Relaxed crystal structures

MgZnTe2 (P-4m2), relaxed in r2SCAN+rVV10:
{"group": "P-4m2", "cell": {"a": 4.409, "c": 6.319}, "sites": [["Mg", "1a", 0, 0, 0], ["Zn", "1c", 0.5, 0.5, 0.5], ["Te", "2g", 0, 0.5, 0.2651]]}

MgBeTe2 (Pna21), relaxed in r2SCAN+rVV10:
{"group": "Pna2_1", "cell": {"a": 7.308, "b": 8.609, "c": 6.99}, "sites": [["Mg", "4a", 0.0876, 0.6221, 0.991], ["Be", "4a", 0.0743, 0.1261, -0.0074], ["Te", "4a", 0.0604, 0.1051, 0.3444], ["Te", "4a", 0.1038, 0.646, 0.3886]]}

MgBe2Te3 (Cmc21), relaxed in r2SCAN+rVV10:
{"group": "Cmc2_1", "cell": {"a": 12.532, "b": 7.232, "c": 6.797}, "sites": [["Mg", "4a", 0, 0.3277, 0], ["Be", "8b", 0.1715, 0.8402, 0.0049], ["Te", "8b", 0.184, 0.8478, 0.367], ["Te", "4a", 0, 0.2973, 0.4073]]}

Mg2Be3Te5 (P21), relaxed in r2SCAN+rVV10:
{"group": "P2_1", "cell": {"a": 7.192, "b": 6.913, "c": 11.217, "beta": 108.79}, "sites": [["Mg", "2a", 0.9311, 0.0018, 0.1966], ["Mg", "2a", 0.5361, 0, 0.3991], ["Be", "2a", 0.3334, -0.0012, -0.0085], ["Be", "2a", 0.1309, 0.0019, 0.609], ["Be", "2a", 0.7292, 0.0022, 0.809], ["Te", "2a", 0.3554, 0.3583, 0.0146], ["Te", "2a", 0.9416, 0.4044, 0.1984], ["Te", "2a", 0.5363, 0.4001, 0.3801], ["Te", "2a", 0.0978, 0.354, 0.5801], ["Te", "2a", 0.7227, 0.3571, 0.8237]]}

Mg3ZnBe4Te8 (P1), relaxed in r2SCAN+rVV10:
{"group": "P1", "cell": {"a": 7.266, "b": 8.519, "c": 6.947, "alpha": 90.04, "beta": 90.05, "gamma": 90}, "sites": [["Zn", "1a", 0.0876, 0.6221, 0.991], ["Mg", "1a", 0.9129, 0.3783, 0.4909], ["Mg", "1a", 0.5882, 0.8727, 0.9901], ["Mg", "1a", 0.4116, 0.12, 0.4903], ["Be", "1a", 0.0754, 0.1249, 0.9918], ["Be", "1a", 0.9267, 0.8685, 0.4903], ["Be", "1a", 0.5741, 0.3764, 0.9916], ["Be", "1a", 0.4207, 0.624, 0.4901], ["Te", "1a", 0.0588, 0.1032, 0.3443], ["Te", "1a", 0.9442, 0.8847, 0.8454], ["Te", "1a", 0.5603, 0.3934, 0.3443], ["Te", "1a", 0.4231, 0.6038, 0.8452], ["Te", "1a", 0.1031, 0.6433, 0.3722], ["Te", "1a", 0.9011, 0.3628, 0.8905], ["Te", "1a", 0.6035, 0.8512, 0.389], ["Te", "1a", 0.3992, 0.1442, 0.8885]]}

MgBe2Te3 (Cc), relaxed in r2SCAN+rVV10:
{"group": "Cc", "cell": {"a": 12.539, "b": 7.239, "c": 7.912, "beta": 120.85}, "sites": [["Mg", "4a", 0, 0.0853, 0], ["Be", "4a", 0.3386, 0.0749, 0.0108], ["Be", "4a", 0.67, 0.081, 0.0236], ["Te", "4a", 0.1504, 0.1055, 0.4012], ["Te", "4a", 0.46, 0.0521, 0.3743], ["Te", "4a", 0.7798, 0.1004, 0.3921]]}

Mg3Be4Te7 (P21), relaxed in r2SCAN+rVV10:
{"group": "P2_1", "cell": {"a": 7.269, "b": 6.901, "c": 15.33, "beta": 103.69}, "sites": [["Mg", "2a", 0.476, 0, 0.28], ["Mg", "2a", 0.0528, -0.0004, 0.4319], ["Mg", "2a", 0.7687, 0, 0.8618], ["Be", "2a", 0.3339, 0.0009, -0.0053], ["Be", "2a", 0.8888, 0.0015, 0.1358], ["Be", "2a", 0.6123, 0.0037, 0.5736], ["Be", "2a", 0.1866, 0.0042, 0.7206], ["Te", "2a", 0.3479, 0.3617, 0.9894], ["Te", "2a", 0.8724, 0.3612, 0.1415], ["Te", "2a", 0.4981, 0.4009, 0.2942], ["Te", "2a", 0.0579, 0.3994, 0.4118], ["Te", "2a", 0.5885, 0.3571, 0.5606], ["Te", "2a", 0.172, 0.3592, 0.7277], ["Te", "2a", 0.7921, 0.4025, 0.876]]}

Mg2BeTe3 (Cmc21), relaxed in r2SCAN+rVV10:
{"group": "Cmc2_1", "cell": {"a": 13.13, "b": 7.574, "c": 7.082}, "sites": [["Be", "4a", 0, 0.3452, 0], ["Mg", "8b", 0.1623, 0.8305, 0.0001], ["Te", "8b", 0.1518, 0.8159, 0.3927], ["Te", "4a", 0, 0.3622, 0.3503]]}

Mg3Be4Te7 (C2), relaxed in r2SCAN+rVV10:
{"group": "C2", "cell": {"a": 13.167, "b": 6.06, "c": 9.492, "beta": 99.62}, "sites": [["Mg", "2a", 0, 0, 0], ["Mg", "4c", 0.1454, -0.004, 0.4265], ["Be", "4c", 0.2164, 0.5004, 0.1315], ["Be", "4c", 0.9289, 0.4981, 0.2813], ["Te", "2b", 0, 0.7069, 0.5], ["Te", "4c", 0.075, 0.2967, 0.213], ["Te", "4c", 0.2945, 0.7418, 0.3279], ["Te", "4c", 0.8474, 0.7327, 0.0797]]}

Mg3Be4Te7 (P3m1), relaxed in r2SCAN+rVV10:
{"group": "P3m1", "cell": {"a": 4.103, "c": 23.552}, "sites": [["Mg", "1c", "2/3", "1/3", 0.6245], ["Mg", "1c", "2/3", "1/3", 0.774], ["Mg", "1c", "2/3", "1/3", 0.9242], ["Be", "1a", 0, 0, 0.0834], ["Be", "1b", "1/3", "2/3", 0.2195], ["Be", "1c", "2/3", "1/3", 0.3559], ["Be", "1a", 0, 0, 0.4914], ["Te", "1a", 0, 0, -0.0179], ["Te", "1b", "1/3", "2/3", 0.1174], ["Te", "1c", "2/3", "1/3", 0.2538], ["Te", "1a", 0, 0, 0.3901], ["Te", "1b", "1/3", "2/3", 0.5303], ["Te", "1a", 0, 0, 0.6866], ["Te", "1b", "1/3", "2/3", 0.8365]]}
